Relaxed surfaces of NaSr5Ni8Zn2Si2 (P-3m1)

Miller indices refer to the conventional cell with roughly a = 4.1 Å, c = 27.3 Å. A slab's termination, or an adsorbate's site, needn't be the most stable one. Unless it was free, the lattice is the bulk crystal's, which may come from another functional.

A (01-14) slab (4 Na, 32 Ni, 8 Si, 20 Sr and 8 Zn atoms), relaxed in r2SCAN+rVV10 with the first 25 atoms held:
72
Lattice="4.0634 0 0 0 30.8334 0 0 0 27.5113" pbc="T T F"
Si 0 18.796 11.74
Ni 0 7.707 12.157
Sr 2.032 10.268 12.161
Ni 0 12.815 12.173
Ni 2.032 19.625 12.633
Sr 0 22.171 12.645
Ni 2.032 24.733 12.649
Si 2.032 13.643 13.066
Sr 0 5.219 13.433
Ni 2.032 7.65 13.504
Zn 0 25.548 13.55
Na 2.032 1.606 13.969
Ni 0 14.467 13.962
Sr 2.032 17.023 13.969
Ni 0 19.58 13.975
Zn 0 8.498 14.388
Ni 2.032 26.396 14.433
Sr 0 28.827 14.504
Si 2.032 20.403 14.871
Ni 2.032 9.313 15.288
Sr 0 11.875 15.292
Ni 2.032 14.421 15.304
Ni 0 21.232 15.764
Sr 2.032 23.778 15.776
Ni 0 26.339 15.78
Sr 2.032 13.931 7.654
Zn 0 5.573 7.932
Ni 0 11.528 7.953
Ni 0 16.335 8.026
Sr 0 25.37 8.014
Na 2.032 29.354 8.164
Ni 2.032 23.087 8.26
Si 2.032 17.072 8.802
Sr 0 8.731 8.868
Ni 2.032 6.198 8.963
Ni 2.032 11.309 9.068
Sr 2.032 20.399 9.249
Ni 0 23.022 9.395
Ni 0 18.045 9.593
Sr 2.032 3.644 9.972
Si 0 12.103 10.043
Ni 0 6.055 10.265
Zn 2.032 23.853 10.42
Ni 2.032 12.881 10.867
Sr 0 15.411 10.861
Ni 2.032 17.965 10.918
Na 0 0.096 11.069
Zn 2.032 6.879 11.239
Ni 0 24.727 11.287
Sr 2.032 27.146 11.295
Si 0 15.295 16.17
Sr 2.032 6.893 16.649
Ni 0 9.292 16.661
Zn 2.032 27.161 16.694
Na 0 3.083 16.834
Ni 2.032 16.088 16.937
Ni 2.032 21.165 17.036
Sr 0 18.794 17.391
Zn 2.032 10.169 17.522
Ni 0 27.93 17.692
Si 0 22.135 17.852
Sr 2.032 30.309 17.968
Ni 0 16.086 18.37
Ni 0 11.036 18.519
Sr 2.032 13.603 18.623
Ni 2.032 22.879 18.601
Si 2.032 16.699 19.047
Sr 0 25.227 19.035
Ni 2.032 27.768 18.996
Ni 2.032 10.969 19.669
Sr 0 8.768 19.948
Zn 0 28.369 20.033
